Relaxed point defects in Na2Zr7N10 (P21/m)

Each is one defect in a periodic cell, named by the atoms that it adds and removes. Nearby atoms may have rearranged, and its site needn't be the most stable one. Unless it was free, the lattice is the bulk crystal's, which may come from another functional.

One interstitial He atom (HeN40Na8Zr28), relaxed in r2SCAN with the lattice free:
77
Lattice="0 -6.5334 0 -11.2362 0 -0.128 1.7258 16.3335 -13.6637" pbc="T T T"
Na -5.301 10.615 -13.724
Na 0.308 10.615 -13.656
Na -5.298 13.882 -13.722
Na 0.307 13.882 -13.655
N -4.324 8.978 -11.981
N 1.179 8.981 -11.979
N -7.12 10.615 -11.999
N 1.179 12.248 -11.979
N -4.324 12.251 -11.981
N -7.12 13.882 -12.002
N -1.511 10.615 -11.873
N -1.517 13.882 -11.87
Zr -9.036 7.348 -11.109
Zr -9.036 10.615 -11.108
Zr -3.465 7.348 -11.016
Zr -3.466 10.615 -11.023
Zr -6.314 8.98 -10.92
Zr -0.599 8.982 -10.921
Zr -6.314 12.25 -10.92
Zr -0.599 12.247 -10.921
N -8.272 5.717 -9.811
N -8.272 8.979 -9.811
N -5.203 7.348 -9.605
N -5.172 10.615 -9.623
N -2.419 5.716 -9.358
N 0.398 7.348 -9.379
N -2.419 8.98 -9.358
N 0.396 10.615 -9.382
Zr -9.741 5.717 -8.364
Zr -9.741 8.979 -8.364
He -7.084 4.081 -8.252
Zr -4.504 5.717 -8.247
Zr -4.504 8.979 -8.247
Zr -1.63 4.081 -8.029
Zr -1.627 7.348 -8.026
N -3.548 4.081 -7.152
N -3.547 7.348 -7.152
N -0.501 2.447 -6.866
N -9.012 4.081 -6.891
N -0.501 5.716 -6.866
N -8.977 7.348 -6.913
N -5.92 2.446 -6.631
N -5.92 5.717 -6.631
Zr -7.845 2.445 -5.746
Zr -7.845 5.718 -5.746
Zr -4.955 0.815 -5.542
Zr -4.956 4.081 -5.543
Zr 0.257 0.815 -5.409
Zr 0.259 4.081 -5.417
N -9.872 -0.815 -4.395
N -7.053 0.815 -4.425
N -9.872 2.445 -4.395
N -7.052 4.081 -4.424
N -4.263 -0.819 -4.181
N -4.263 2.448 -4.181
N -1.203 0.815 -3.968
N -1.204 4.081 -3.963
Zr -8.869 -2.452 -2.86
Zr -3.146 -2.452 -2.876
Zr -8.872 0.815 -2.858
Zr -3.149 0.815 -2.872
Zr -5.999 -0.819 -2.772
Zr -5.999 2.449 -2.772
Zr -0.433 -0.82 -2.668
Zr -0.433 2.449 -2.668
N -7.95 -4.085 -1.912
N -7.95 -0.819 -1.912
N -2.349 -4.086 -1.782
N -10.648 -2.452 -1.799
N -5.145 -2.452 -1.811
N -2.349 -0.818 -1.782
N -10.649 0.815 -1.798
N -5.145 0.815 -1.811
Na -9.777 -4.085 -0.126
Na -4.165 -4.084 -0.068
Na -9.777 -0.819 -0.126
Na -4.165 -0.82 -0.068
